Relaxed point defects in SnS (P213)

Each is one defect in a periodic cell, named by the atoms that it adds and removes. Nearby atoms may have rearranged, and its site needn't be the most stable one. Unless it was free, the lattice is the bulk crystal's, which may come from another functional.

One S vacancy (S31Sn32, charge +2), relaxed in r2SCAN+rVV10:
63
Lattice="11.7091 0 0 0 11.7091 0 0 0 11.7091" pbc="T T T"
Sn 9.144 3.266 0.139
S 3.544 5.192 0.105
S 9.398 6.54 0.104
Sn 0.277 0.288 0.302
Sn 6.202 11.443 0.29
S 5.758 2.311 0.645
Sn 8.974 9.038 0.734
S 11.559 9.422 0.709
S 0.658 5.774 2.305
S 6.503 5.94 2.297
S 3.49 8.198 2.338
S 2.465 2.469 2.459
Sn 11.662 3.235 2.602
Sn 9.071 5.681 2.606
Sn 6.036 8.531 2.603
Sn 3.236 5.603 2.698
Sn 5.599 2.693 3.231
Sn 8.475 11.488 3.155
Sn 2.6 11.668 3.217
S 9.303 8.257 3.35
Sn 0.132 9.162 3.279
S 5.177 0.105 3.537
S 8.192 2.319 3.461
S 11.044 11.649 3.62
S 0.111 3.546 5.185
S 5.893 8.136 5.179
Sn 5.491 5.515 5.495
Sn 11.445 6.133 5.516
Sn 2.698 3.229 5.587
Sn 2.59 9.094 5.701
S 8.096 11.057 5.696
S 2.302 0.653 5.773
S 8.124 5.202 5.86
S 2.306 6.512 5.949
Sn 8.391 8.501 5.877
Sn 8.54 2.628 6.003
Sn 5.512 11.455 6.128
Sn 11.437 0.293 6.211
S 5.959 2.319 6.503
S 0.083 9.391 6.549
S 11.034 5.718 8.11
S 5.183 5.887 8.125
S 2.34 3.491 8.182
S 3.34 9.301 8.27
Sn 8.481 5.893 8.367
Sn 11.503 3.178 8.47
Sn 2.61 6.031 8.532
Sn 5.875 8.395 8.493
Sn 9.03 0.748 8.957
Sn 0.732 8.962 9.04
Sn 3.248 0.141 9.144
Sn 5.692 2.594 9.08
S 8.254 3.355 9.303
S 6.543 0.086 9.388
S 0.686 11.548 9.443
S 5.712 8.112 11.048
S 11.632 3.605 11.05
Sn 6.126 5.519 11.427
Sn 0.288 6.199 11.436
S 9.419 0.696 11.542
Sn 3.17 8.476 11.505
S 3.612 11.054 11.632
Sn 3.216 2.615 11.651

One S vacancy (S31Sn32, charge -2), loosely relaxed in r2SCAN+rVV10:
63
Lattice="11.7091 0 0 0 11.7091 0 0 0 11.7091" pbc="T T T"
Sn 9.195 3.331 0.036
S 3.538 11.014 0.028
Sn 3.052 2.61 0.053
S 9.5 6.565 0.111
Sn 0.218 0.369 0.325
Sn 9.057 9.129 0.297
Sn 6.087 11.437 0.405
S 5.609 2.3 0.703
S 11.645 9.522 0.734
S 0.738 5.605 2.223
S 6.542 5.952 2.22
Sn 0.913 2.723 2.269
S 3.511 8.128 2.311
Sn 3.287 5.55 2.525
Sn 9.155 5.784 2.642
Sn 6.077 8.519 2.583
Sn 8.372 11.395 3.194
Sn 5.529 2.656 3.291
Sn 0.273 9.237 3.308
Sn 2.333 0.172 3.37
S 9.212 8.294 3.404
S 8.114 2.276 3.479
S 4.986 0.112 3.618
S 10.915 11.589 3.668
S 0.138 3.527 5.149
S 5.906 8.072 5.162
Sn 11.502 6.064 5.402
Sn 5.476 5.495 5.499
Sn 2.641 3.185 5.578
S 8.026 10.983 5.766
S 2.206 0.627 5.941
S 8.086 5.164 5.885
S 2.331 6.506 5.909
Sn 8.433 8.389 5.873
Sn 2.68 9.149 5.865
Sn 8.548 2.588 6.016
Sn 11.325 0.271 6.246
Sn 5.456 11.429 6.189
S 5.987 2.268 6.567
S 0.106 9.407 6.566
S 11.04 5.783 8.032
S 5.195 5.92 8.083
S 2.374 3.532 8.151
Sn 11.5 3.208 8.254
Sn 8.483 5.935 8.397
Sn 5.852 8.484 8.42
S 3.399 9.252 8.382
Sn 2.604 6.112 8.503
Sn 9.062 0.225 9.035
Sn 0.319 9.062 9.147
Sn 5.831 2.665 9.171
S 8.37 3.426 9.238
Sn 3.22 0.456 9.389
S 9.431 9.385 9.434
S 6.5 0.099 9.514
S 0.672 11.698 9.496
S 11.628 3.608 10.886
S 5.742 8.143 11.008
Sn 6.178 5.584 11.356
Sn 0.377 6.156 11.425
Sn 3.145 8.455 11.438
S 9.4 0.721 11.612
S 3.597 5.17 11.628

One S vacancy (S31Sn32, charge +1, atomic moments summing to 0.5 μB), loosely relaxed in r2SCAN+rVV10:
63
Lattice="11.7091 0 0 0 11.7091 0 0 0 11.7091" pbc="T T T"
S 3.557 5.191 0.109
Sn 9.068 9.136 0.133
Sn 0.292 0.342 0.355
Sn 6.127 11.412 0.391
S 5.756 2.29 0.685
S 11.579 9.463 0.678
S 6.525 5.966 2.239
S 0.671 5.803 2.265
S 3.492 8.198 2.367
S 2.462 2.486 2.468
Sn 9.103 5.808 2.519
Sn 11.651 3.28 2.593
Sn 6.072 8.55 2.573
Sn 3.243 5.623 2.717
Sn 8.434 11.497 3.145
Sn 5.62 2.72 3.274
S 9.216 8.337 3.307
Sn 0.012 9.146 3.264
Sn 2.58 11.686 3.279
S 8.181 2.348 3.485
S 5.161 0.125 3.589
S 11.011 11.668 3.605
S 0.135 3.592 5.175
S 5.938 8.137 5.159
Sn 5.529 5.553 5.52
Sn 11.391 6.155 5.549
Sn 2.726 3.259 5.613
Sn 2.546 9.144 5.738
S 8.105 11.024 5.731
S 2.244 0.698 5.816
Sn 8.463 8.442 5.837
S 8.115 5.185 5.902
S 2.256 6.563 5.945
Sn 8.574 2.591 6.053
Sn 11.356 0.357 6.205
Sn 5.553 11.407 6.161
S 5.997 2.268 6.539
S 0.036 9.455 6.554
S 11.026 5.729 8.12
S 5.157 5.931 8.125
S 2.368 3.532 8.182
S 3.264 9.323 8.305
Sn 11.49 3.137 8.431
Sn 8.451 5.877 8.421
Sn 2.58 6.066 8.52
Sn 5.838 8.43 8.476
Sn 5.884 2.568 9.12
Sn 0.593 9.084 9.056
Sn 3.28 0.157 9.164
S 8.38 3.348 9.189
Sn 9.092 11.367 9.296
S 6.548 0 9.484
S 0.71 11.658 9.467
S 11.648 3.583 11.022
S 5.708 8.121 11.039
Sn 6.124 5.541 11.385
Sn 0.346 6.167 11.377
Sn 3.146 8.456 11.534
S 9.434 0.727 11.637
Sn 3.24 2.611 11.668
Sn 9.118 3.309 11.703
S 9.443 6.585 11.687
S 3.559 11.041 11.669

One S vacancy (S31Sn32, charge -1, atomic moments summing to 0.5 μB), relaxed in r2SCAN+rVV10:
63
Lattice="11.7091 0 0 0 11.7091 0 0 0 11.7091" pbc="T T T"
S 3.598 5.188 0.019
Sn 3.099 2.618 0.139
Sn 9.15 3.274 0.068
S 9.469 6.525 0.085
Sn 9.023 9.1 0.24
Sn 0.247 0.311 0.317
Sn 6.106 11.422 0.369
S 5.676 2.299 0.692
S 11.602 9.45 0.691
S 0.725 5.65 2.23
S 6.542 5.975 2.244
S 3.51 8.166 2.349
Sn 0.562 2.967 2.453
Sn 3.296 5.582 2.61
Sn 9.149 5.776 2.625
Sn 6.072 8.551 2.589
Sn 8.408 11.452 3.171
Sn 2.423 0.22 3.296
Sn 5.613 2.695 3.276
Sn 0.131 9.16 3.279
S 9.244 8.313 3.39
S 8.189 2.319 3.505
S 5.056 0.15 3.582
S 10.975 11.611 3.604
S 0.189 3.519 5.087
S 5.927 8.106 5.17
Sn 5.511 5.528 5.513
Sn 11.478 6.08 5.451
Sn 2.712 3.226 5.621
S 8.077 11.017 5.742
Sn 2.645 9.162 5.82
S 2.248 0.655 5.877
S 8.104 5.182 5.902
S 2.308 6.52 5.938
Sn 8.451 8.428 5.885
Sn 8.557 2.606 6.063
Sn 5.508 11.442 6.148
Sn 11.369 0.299 6.195
S 0.085 9.42 6.523
S 5.986 2.279 6.556
S 11.043 5.724 8.048
S 5.192 5.94 8.097
S 2.365 3.519 8.187
Sn 11.498 3.158 8.373
Sn 8.469 5.9 8.431
Sn 5.87 8.497 8.439
S 3.386 9.28 8.365
Sn 2.604 6.091 8.523
Sn 9.062 0.215 9.016
Sn 0.255 9.025 9.105
Sn 3.244 0.199 9.24
Sn 5.793 2.639 9.168
S 8.347 3.401 9.257
S 9.384 9.362 9.381
S 6.492 0.08 9.479
S 0.665 11.621 9.462
S 11.627 3.563 10.961
S 5.726 8.147 11.023
Sn 6.168 5.582 11.385
Sn 0.339 6.135 11.391
Sn 3.139 8.446 11.482
S 9.403 0.683 11.591
S 3.538 11.022 11.691

One Sn vacancy (S32Sn31, charge -2), relaxed in r2SCAN+rVV10:
63
Lattice="11.7091 0 0 0 11.7091 0 0 0 11.7091" pbc="T T T"
Sn 3.212 2.562 0.046
S 9.41 6.536 0.039
Sn 9.143 3.294 0.066
S 3.518 5.169 0.183
Sn 9.025 9.117 0.238
Sn 6.201 11.406 0.324
Sn 0.3 0.345 0.355
S 5.812 2.283 0.636
S 11.595 9.456 0.658
S 6.551 5.959 2.295
S 0.548 6.146 2.28
S 3.56 8.217 2.35
S 2.551 2.462 2.489
Sn 9.213 5.708 2.577
Sn 6.128 8.529 2.582
Sn 3.03 5.665 2.755
Sn 8.51 11.49 3.119
Sn 2.608 0.024 3.192
Sn 5.543 2.686 3.228
Sn 0.142 8.931 3.198
S 9.296 8.256 3.356
S 8.22 2.329 3.459
S 11.06 11.604 3.521
S 5.218 0.094 3.568
S 5.989 8.127 5.169
S 0.032 3.547 5.324
Sn 5.527 5.537 5.498
Sn 2.559 3.284 5.581
Sn 11.387 6.038 5.602
S 8.165 11.017 5.705
S 2.279 0.674 5.769
Sn 2.553 9.133 5.802
S 8.12 5.184 5.927
Sn 8.533 8.425 5.863
Sn 8.625 2.609 5.99
S 2.251 6.542 6.001
Sn 11.392 0.343 6.057
Sn 5.598 11.432 6.131
S 6.031 2.277 6.516
S 0.06 9.46 6.531
S 5.17 5.918 8.101
S 2.375 3.518 8.223
S 11.006 5.768 8.22
S 3.403 9.253 8.322
Sn 11.507 3.171 8.392
Sn 5.903 8.43 8.447
Sn 8.435 5.9 8.483
Sn 2.591 6.066 8.579
Sn 9.141 0.226 8.974
Sn 3.254 0.062 9.11
Sn 5.812 2.586 9.099
Sn 0.249 9.002 9.107
S 8.315 3.406 9.273
S 6.557 0.059 9.433
S 9.393 9.369 9.37
S 0.692 11.578 9.471
S 5.719 8.106 11.032
S 11.634 3.578 11.12
Sn 0.308 6.162 11.406
Sn 6.09 5.529 11.483
Sn 3.153 8.448 11.506
S 9.442 0.702 11.561
S 3.616 11.03 11.625

One Sn vacancy (S32Sn31, charge -1, atomic moments summing to 0.7 μB), relaxed in r2SCAN+rVV10:
63
Lattice="11.7091 0 0 0 11.7091 0 0 0 11.7091" pbc="T T T"
Sn 9.134 3.275 0.047
S 9.409 6.53 0.023
Sn 3.237 2.607 0.081
S 3.53 5.192 0.189
Sn 9.014 9.108 0.237
Sn 6.195 11.402 0.316
Sn 0.295 0.349 0.357
S 5.819 2.295 0.626
S 11.583 9.466 0.657
S 6.552 5.958 2.264
S 0.552 6.167 2.284
S 3.567 8.269 2.353
S 2.635 2.553 2.562
Sn 9.21 5.702 2.559
Sn 6.145 8.529 2.565
Sn 3.04 5.733 2.755
Sn 8.533 11.474 3.112
Sn 2.612 0.08 3.208
Sn 5.617 2.683 3.212
Sn 0.151 8.891 3.178
S 9.304 8.245 3.349
S 8.254 2.328 3.456
S 11.073 11.61 3.535
S 5.213 0.113 3.568
S 5.981 8.082 5.147
S 0.02 3.546 5.373
Sn 5.524 5.51 5.467
Sn 2.534 3.293 5.643
Sn 11.38 6.044 5.621
S 8.164 10.995 5.697
S 2.27 0.681 5.775
Sn 2.545 9.134 5.808
S 8.096 5.166 5.923
Sn 8.534 8.401 5.853
Sn 8.614 2.585 5.992
S 2.237 6.543 6.002
Sn 11.381 0.321 6.061
Sn 5.604 11.396 6.119
S 6.023 2.24 6.503
S 0.042 9.459 6.53
S 5.165 5.902 8.057
S 10.999 5.775 8.233
S 2.383 3.516 8.261
S 3.385 9.243 8.328
Sn 11.516 3.183 8.406
Sn 5.894 8.429 8.432
Sn 8.423 5.885 8.49
Sn 2.597 6.08 8.586
Sn 9.13 0.207 8.974
Sn 3.25 0.049 9.121
Sn 5.817 2.573 9.083
Sn 0.228 9.007 9.118
S 8.342 3.374 9.239
S 6.545 0.052 9.425
S 9.373 9.355 9.368
S 0.685 11.586 9.476
S 5.698 8.109 11.014
S 11.633 3.576 11.142
Sn 6.101 5.541 11.45
Sn 0.301 6.162 11.399
Sn 3.133 8.467 11.511
S 9.438 0.692 11.563
S 3.6 11.048 11.634

One interstitial S atom (S33Sn32, charge -2), relaxed in r2SCAN+rVV10:
65
Lattice="11.7091 0 0 0 11.7091 0 0 0 11.7091" pbc="T T T"
Sn 9.04 3.266 0.018
S 3.555 5.113 0.043
S 9.394 6.458 0.031
Sn 8.716 8.996 0.116
Sn 6.372 11.439 0.227
Sn 0.264 0.24 0.508
S 5.797 2.298 0.633
S 11.142 9.42 0.633
S 2.037 10.403 1.724
S 0.707 5.73 2.247
S 6.546 5.855 2.23
S 2.448 2.386 2.333
S 3.638 7.882 2.405
Sn 11.674 3.21 2.538
Sn 3.299 5.383 2.642
Sn 9.107 5.759 2.591
Sn 6.146 8.451 2.555
Sn 0.2 9.132 3.086
Sn 8.572 11.426 3.107
Sn 5.678 2.677 3.227
S 9.101 8.234 3.372
S 8.243 2.297 3.476
S 5.296 0.101 3.553
S 11.127 11.637 3.627
Sn 2.672 0.106 3.695
S 0.14 3.604 5.161
S 5.909 8.133 5.171
Sn 5.494 5.567 5.51
Sn 11.432 6.18 5.53
S 8.189 10.985 5.69
Sn 2.662 3.212 5.757
Sn 2.493 9.167 5.756
S 8.102 5.184 5.885
Sn 8.452 8.363 5.855
Sn 8.597 2.616 6.037
S 2.283 6.577 5.981
Sn 5.663 11.413 6.125
Sn 11.247 0.28 6.286
S 2.071 0.785 6.477
S 6.026 2.28 6.497
S 0.039 9.427 6.622
S 11.023 5.72 8.112
S 5.163 5.964 8.091
S 3.382 9.312 8.21
S 2.379 3.706 8.278
Sn 8.457 5.921 8.436
Sn 11.548 3.151 8.476
Sn 5.885 8.491 8.453
Sn 2.595 6.257 8.599
Sn 3.295 0.152 8.886
Sn 9.197 0.239 9.024
Sn 5.823 2.534 9.078
S 8.336 3.411 9.196
Sn 0.277 9.05 9.234
S 6.638 0.057 9.299
S 9.377 9.373 9.327
S 0.777 11.576 9.613
S 11.609 3.587 11.046
S 5.654 8.047 10.993
Sn 6.098 5.508 11.342
S 3.947 11.067 11.266
Sn 0.292 6.18 11.389
S 9.235 0.725 11.564
Sn 3.268 2.505 11.555
Sn 3.065 8.645 11.653

One interstitial S atom (S33Sn32, charge -1, atomic moments summing to 0.7 μB), relaxed in r2SCAN+rVV10:
65
Lattice="11.7091 0 0 0 11.7091 0 0 0 11.7091" pbc="T T T"
Sn 9.04 3.271 0.018
S 9.395 6.47 0.034
S 3.556 5.102 0.068
Sn 8.744 9.007 0.113
Sn 6.366 11.441 0.221
Sn 0.245 0.261 0.455
S 11.183 9.432 0.621
S 5.806 2.298 0.65
S 2.021 10.419 1.797
S 6.556 5.854 2.247
S 0.715 5.726 2.26
S 2.446 2.382 2.421
S 3.651 7.897 2.427
Sn 11.641 3.232 2.581
Sn 9.117 5.764 2.588
Sn 6.164 8.452 2.568
Sn 3.309 5.409 2.663
Sn 0.153 9.115 3.118
Sn 8.571 11.432 3.117
Sn 5.689 2.73 3.231
S 9.109 8.246 3.367
S 8.233 2.296 3.486
Sn 2.709 0.149 3.645
S 5.235 0.124 3.589
S 11.122 11.639 3.633
S 0.133 3.593 5.182
S 5.922 8.141 5.184
Sn 5.521 5.574 5.509
Sn 11.412 6.173 5.54
Sn 2.684 3.327 5.716
Sn 2.507 9.114 5.735
S 8.184 11.001 5.692
S 8.12 5.184 5.889
Sn 8.462 8.377 5.86
S 2.271 6.545 5.992
Sn 8.6 2.616 6.05
S 2.215 0.757 6.188
Sn 5.658 11.426 6.179
Sn 11.294 0.264 6.277
S 6.026 2.293 6.508
S 0.041 9.411 6.589
S 11.023 5.721 8.122
S 5.17 5.931 8.096
S 3.363 9.262 8.203
S 2.358 3.628 8.257
Sn 8.454 5.929 8.435
Sn 11.509 3.15 8.481
Sn 5.872 8.458 8.46
Sn 2.601 6.185 8.604
Sn 3.282 0.086 8.867
Sn 9.186 0.238 9.002
Sn 5.826 2.568 9.085
S 8.319 3.419 9.202
Sn 0.236 9.04 9.206
S 6.626 0.077 9.311
S 9.346 9.371 9.312
S 0.747 11.583 9.526
S 11.604 3.588 11.047
S 5.63 8.05 11.014
S 3.912 11.094 11.257
Sn 6.097 5.505 11.365
Sn 0.293 6.178 11.4
S 9.248 0.719 11.554
Sn 3.281 2.491 11.59
Sn 3.081 8.636 11.672

One interstitial Sn atom (S32Sn33, charge +4), loosely relaxed in r2SCAN+rVV10:
65
Lattice="11.7091 0 0 0 11.7091 0 0 0 11.7091" pbc="T T T"
S 9.324 6.56 0.016
Sn 8.842 3.147 0.127
Sn 0.294 0.485 0.157
Sn 8.861 9.167 0.192
Sn 6.188 11.285 0.266
S 6.118 2.257 0.628
S 11.494 9.39 0.664
Sn 1.523 4.227 0.942
S 2.695 2.46 2.155
S 6.539 5.999 2.332
S 0.745 6.019 2.353
S 3.574 8.382 2.537
Sn 9.128 5.826 2.581
Sn 6.165 8.609 2.697
Sn 10.815 2.658 2.989
Sn 5.495 2.799 3.132
Sn 2.645 11.557 3.114
Sn 0.024 9.142 3.237
Sn 8.359 11.403 3.198
Sn 3.258 5.964 3.406
S 9.267 8.344 3.41
S 5.193 0.194 3.545
S 10.979 0.017 3.629
S 8.278 2.332 3.61
S 0.006 3.486 5.262
S 5.984 8.107 5.256
Sn 2.649 3.145 5.51
Sn 5.655 5.501 5.623
Sn 11.33 6.111 5.597
S 2.276 0.599 5.682
S 2.269 6.508 5.847
S 8.107 11.027 5.772
Sn 2.665 9.119 5.868
S 8.207 5.157 5.953
Sn 8.506 8.454 5.966
Sn 5.525 11.42 6.137
Sn 8.577 2.567 6.215
Sn 11.437 0.278 6.262
S 5.965 2.318 6.486
S 0.069 9.373 6.492
S 2.392 3.376 8.084
S 11.089 5.737 8.184
S 5.234 5.828 8.178
Sn 11.531 3.14 8.327
Sn 5.88 8.412 8.448
S 3.326 9.08 8.392
Sn 8.51 5.95 8.476
Sn 2.661 5.91 8.618
Sn 9.051 0.244 8.963
Sn 5.894 2.653 8.993
Sn 0.106 9.11 9.03
Sn 3.297 11.63 9.001
S 8.328 3.424 9.297
S 9.281 9.393 9.331
S 6.486 0.091 9.388
S 0.675 11.599 9.355
S 11.696 3.305 11.046
S 5.722 8.165 11.083
Sn 3.812 2.427 11.154
Sn 0.215 7.02 11.299
S 3.529 5.022 11.468
Sn 6.385 5.709 11.48
S 9.39 0.645 11.575
S 3.555 11.009 11.611
Sn 3.188 8.459 11.659

One interstitial Sn atom (S32Sn33, charge +2), loosely relaxed in r2SCAN+rVV10:
65
Lattice="11.7091 0 0 0 11.7091 0 0 0 11.7091" pbc="T T T"
Sn 9.041 3.313 0.033
S 9.4 6.467 0.026
S 3.607 5.128 0.129
Sn 8.739 9.001 0.062
Sn 0.058 0.324 0.297
Sn 6.346 11.418 0.314
S 5.824 2.274 0.686
S 11.174 9.446 0.67
Sn 2.162 10.04 1.619
S 3.66 8.053 2.18
S 0.676 5.777 2.28
S 6.551 5.982 2.256
S 2.487 2.508 2.476
Sn 6.216 8.596 2.548
Sn 11.634 3.267 2.629
Sn 9.099 5.746 2.589
Sn 3.217 5.476 2.721
Sn 8.551 11.53 3.159
Sn 5.753 2.783 3.264
Sn 11.531 9.053 3.33
S 9.098 8.288 3.393
S 8.294 2.375 3.508
S 5.305 0.207 3.649
S 11.137 11.633 3.631
Sn 2.785 0.254 3.654
S 5.905 8.19 5.117
S 0.138 3.586 5.222
Sn 5.561 5.581 5.457
Sn 11.36 6.141 5.603
Sn 2.716 3.381 5.74
S 8.216 11.054 5.743
Sn 2.578 9.09 5.798
S 8.156 5.224 5.891
Sn 8.412 8.444 5.938
S 2.253 6.522 5.993
S 2.313 0.761 6.065
Sn 8.615 2.664 6.085
Sn 5.683 11.467 6.232
Sn 11.331 0.305 6.252
S 6.03 2.339 6.54
S 0.053 9.423 6.513
S 5.185 5.924 8.049
S 11.021 5.735 8.175
S 2.351 3.568 8.279
Sn 5.94 8.439 8.328
S 3.397 9.267 8.282
Sn 11.466 3.15 8.486
Sn 8.439 5.922 8.455
Sn 2.619 6.1 8.541
Sn 9.055 0.224 8.929
Sn 3.168 0.08 9.042
Sn 5.82 2.642 9.107
Sn 0.158 8.976 9.125
S 8.327 3.412 9.223
S 9.302 9.359 9.275
S 6.505 0.086 9.406
S 0.61 11.554 9.481
S 5.836 8.021 10.908
S 11.604 3.533 11.076
Sn 3.288 8.063 11.094
Sn 6.203 5.438 11.425
Sn 0.279 6.129 11.395
S 3.769 10.879 11.517
S 9.278 0.713 11.552
Sn 3.314 2.53 11.632

One interstitial Sn atom (S32Sn33, charge +3, atomic moments summing to 0.7 μB), loosely relaxed in r2SCAN+rVV10:
65
Lattice="11.7091 0 0 0 11.7091 0 0 0 11.7091" pbc="T T T"
Sn 9.029 3.303 0.02
S 9.441 6.471 0.047
S 3.634 5.121 0.137
Sn 8.881 9.002 0.082
Sn 0.102 0.455 0.215
Sn 6.338 11.403 0.298
S 5.825 2.239 0.679
S 11.461 9.455 0.714
Sn 2.17 10.099 1.646
S 3.572 8.069 2.161
S 0.664 5.751 2.287
S 6.54 6.004 2.277
S 2.449 2.507 2.447
Sn 9.092 5.766 2.626
Sn 6.167 8.606 2.578
Sn 11.585 3.26 2.651
Sn 3.197 5.459 2.734
Sn 8.538 11.54 3.151
Sn 5.724 2.777 3.254
S 9.11 8.315 3.385
S 8.259 2.377 3.504
Sn 11.536 9.041 3.45
S 5.228 0.175 3.62
S 11.118 11.634 3.634
Sn 2.737 0.333 3.673
S 5.876 8.187 5.131
S 0.116 3.581 5.229
Sn 5.547 5.576 5.492
Sn 11.355 6.135 5.607
Sn 2.704 3.398 5.735
S 8.18 11.063 5.73
Sn 2.598 9.08 5.789
S 8.145 5.237 5.888
Sn 8.396 8.452 5.932
S 2.255 6.516 5.974
S 2.26 0.764 6.059
Sn 8.591 2.673 6.084
Sn 5.651 11.465 6.231
Sn 11.267 0.294 6.256
S 6.001 2.339 6.526
S 0.054 9.417 6.51
S 5.19 5.93 8.083
S 11.026 5.731 8.175
S 2.348 3.549 8.272
Sn 5.967 8.438 8.343
S 3.412 9.252 8.272
Sn 11.46 3.139 8.461
Sn 8.445 5.915 8.457
Sn 2.608 6.089 8.528
Sn 9.03 0.211 8.931
Sn 3.166 0.065 8.996
Sn 5.812 2.649 9.094
Sn 0.192 8.972 9.115
S 8.318 3.398 9.212
S 9.332 9.339 9.292
S 6.477 0.073 9.404
S 0.612 11.574 9.43
S 5.943 8.051 10.939
S 11.597 3.501 11.06
Sn 3.372 8.023 11.073
Sn 6.248 5.452 11.448
Sn 0.32 6.092 11.403
S 3.701 10.847 11.509
S 9.296 0.691 11.55
Sn 3.338 2.536 11.583

One interstitial Sn atom (S32Sn33, charge +1, atomic moments summing to 0.6 μB), loosely relaxed in r2SCAN+rVV10:
65
Lattice="11.7091 0 0 0 11.7091 0 0 0 11.7091" pbc="T T T"
Sn 9.034 3.313 0.062
S 9.394 6.52 0.078
Sn 8.739 9.078 0.088
Sn 0.119 0.318 0.302
S 3.662 5.268 0.26
Sn 6.274 11.51 0.318
S 11.203 9.48 0.634
S 5.83 2.4 0.692
Sn 2.38 9.514 1.158
S 0.696 5.792 2.287
S 6.598 5.984 2.356
S 2.465 2.434 2.477
Sn 11.656 3.267 2.606
Sn 9.149 5.808 2.651
Sn 6.186 8.585 2.669
Sn 3.249 5.519 2.848
S 3.668 8.072 2.814
Sn 11.64 9.148 3.237
Sn 8.502 11.525 3.151
Sn 5.667 2.759 3.287
S 9.183 8.339 3.401
Sn 2.634 0.036 3.451
S 8.232 2.37 3.513
S 5.231 0.17 3.608
S 11.106 11.69 3.585
S 0.125 3.567 5.198
S 6.064 8.198 5.271
Sn 5.582 5.619 5.52
Sn 11.351 6.122 5.555
Sn 2.706 3.252 5.651
S 8.202 11.069 5.737
S 2.241 6.541 5.847
Sn 2.629 9.113 5.761
S 8.151 5.209 5.921
S 2.286 0.699 5.955
Sn 8.582 8.473 5.957
Sn 8.586 2.627 6.082
Sn 11.369 0.308 6.215
Sn 5.634 11.452 6.172
S 6.008 2.325 6.536
S 0.071 9.43 6.487
S 5.145 5.914 8.102
S 2.33 3.459 8.228
S 11.026 5.74 8.158
Sn 2.535 5.993 8.37
S 3.401 9.232 8.359
Sn 11.431 3.145 8.476
Sn 8.44 5.926 8.454
Sn 5.953 8.439 8.452
Sn 9.068 0.262 8.944
Sn 3.215 0.065 8.962
Sn 5.788 2.647 9.104
Sn 0.151 9.019 9.087
S 8.291 3.437 9.251
S 9.296 9.395 9.281
S 6.522 0.109 9.413
S 0.652 11.573 9.446
Sn 3.181 7.625 10.767
S 11.587 3.566 11.057
S 5.719 8.139 11.053
Sn 0.235 6.126 11.42
Sn 6.233 5.556 11.513
S 9.314 0.732 11.552
S 3.71 11.332 11.564
Sn 3.288 2.52 11.663

S in place of one Sn atom (S33Sn31, charge +2), loosely relaxed in r2SCAN+rVV10:
64
Lattice="11.7091 0 0 0 11.7091 0 0 0 11.7091" pbc="T T T"
Sn 9.034 3.239 0.043
S 3.595 5.193 0.144
S 9.399 6.516 0.063
Sn 6.191 11.111 0.065
Sn 9.038 9.11 0.214
Sn 0.296 0.356 0.344
S 5.893 2.157 0.439
S 11.606 9.466 0.691
S 6.463 5.917 2.265
S 3.448 8.245 2.318
S 0.675 5.753 2.387
Sn 6.052 8.515 2.538
Sn 9.061 5.796 2.631
S 3.23 2.531 2.688
Sn 3.352 5.703 2.739
Sn 5.62 1.987 2.855
S 0.158 3.801 2.911
Sn 8.465 11.357 3.153
Sn -0.001 9.214 3.281
Sn 2.549 11.698 3.289
S 9.205 8.387 3.404
S 7.92 2.414 3.484
S 10.971 0.033 3.566
S 5.147 11.438 3.631
S 0.134 3.716 4.975
S 5.897 8.125 5.143
Sn 5.558 5.534 5.496
Sn 2.751 3.297 5.668
Sn 11.364 6.387 5.714
S 2.25 0.714 5.785
Sn 2.594 9.139 5.812
S 8.146 11.055 5.754
S 8.137 5.228 5.942
Sn 8.414 8.455 5.918
S 2.243 6.572 6.022
Sn 8.472 2.661 6.093
Sn 11.363 0.341 6.183
Sn 5.624 11.38 6.339
S 5.902 2.3 6.457
S 0.052 9.449 6.55
S 5.153 5.884 8.092
S 2.3 3.522 8.213
S 10.998 5.725 8.218
S 3.379 9.234 8.311
Sn 5.893 8.41 8.408
Sn 11.466 3.119 8.546
Sn 8.403 5.916 8.509
Sn 2.596 6.089 8.597
Sn 9.177 0.199 8.961
Sn 5.756 2.596 9.031
Sn 3.243 0.046 9.069
Sn 0.236 9.039 9.136
S 8.27 3.379 9.2
S 6.562 0.035 9.255
S 9.38 9.351 9.357
S 0.681 11.625 9.463
S 5.699 8.161 10.988
S 11.592 3.546 11.113
Sn 0.229 6.122 11.323
Sn 6.158 5.596 11.398
Sn 3.079 8.463 11.453
S 9.433 0.669 11.552
S 3.581 11.039 11.584
Sn 3.27 2.632 11.686

S in place of one Sn atom (S33Sn31, charge +3, atomic moments summing to 0.7 μB), loosely relaxed in r2SCAN+rVV10:
64
Lattice="11.7091 0 0 0 11.7091 0 0 0 11.7091" pbc="T T T"
Sn 9.039 3.227 0.036
Sn 3.246 2.656 0.06
S 3.602 5.212 0.15
S 9.414 6.515 0.057
Sn 6.185 11.137 0.082
Sn 9.036 9.11 0.193
Sn 0.299 0.35 0.34
S 5.868 2.176 0.466
S 11.6 9.465 0.684
S 6.461 5.938 2.232
S 3.444 8.28 2.282
S 0.74 5.747 2.417
Sn 6.054 8.541 2.513
Sn 9.046 5.795 2.605
Sn 3.438 5.764 2.707
S 3.258 2.638 2.802
Sn 5.639 2.006 2.883
S 0.227 3.823 2.952
Sn 8.466 11.359 3.136
Sn 2.533 0.048 3.321
Sn 11.681 9.205 3.267
S 9.182 8.363 3.389
S 7.941 2.402 3.499
S 10.968 0.025 3.573
S 5.133 11.453 3.624
S 0.272 3.73 4.984
S 5.848 8.074 5.106
Sn 5.518 5.519 5.499
Sn 11.365 6.401 5.725
S 8.128 11.022 5.738
S 2.254 0.719 5.837
Sn 2.851 3.24 5.76
Sn 2.585 9.144 5.792
S 8.076 5.187 5.927
Sn 8.377 8.426 5.905
S 2.23 6.58 6.001
Sn 8.435 2.613 6.117
Sn 11.325 0.313 6.197
Sn 5.614 11.341 6.321
S 5.862 2.261 6.47
S 0.047 9.426 6.548
S 5.141 5.901 8.051
S 2.331 3.547 8.245
S 10.985 5.71 8.217
S 3.377 9.24 8.293
Sn 5.892 8.435 8.391
Sn 11.478 3.102 8.547
Sn 8.386 5.892 8.5
Sn 2.586 6.136 8.581
Sn 9.17 0.182 8.962
Sn 3.238 0.047 9.063
Sn 5.747 2.563 9.065
Sn 0.236 9.037 9.138
S 8.269 3.358 9.198
S 6.559 0.023 9.264
S 9.38 9.337 9.336
S 0.677 11.626 9.454
S 5.696 8.161 10.961
S 11.596 3.54 11.111
Sn 0.232 6.122 11.287
Sn 6.163 5.6 11.366
Sn 3.076 8.481 11.408
S 9.431 0.661 11.543
S 3.578 11.048 11.575
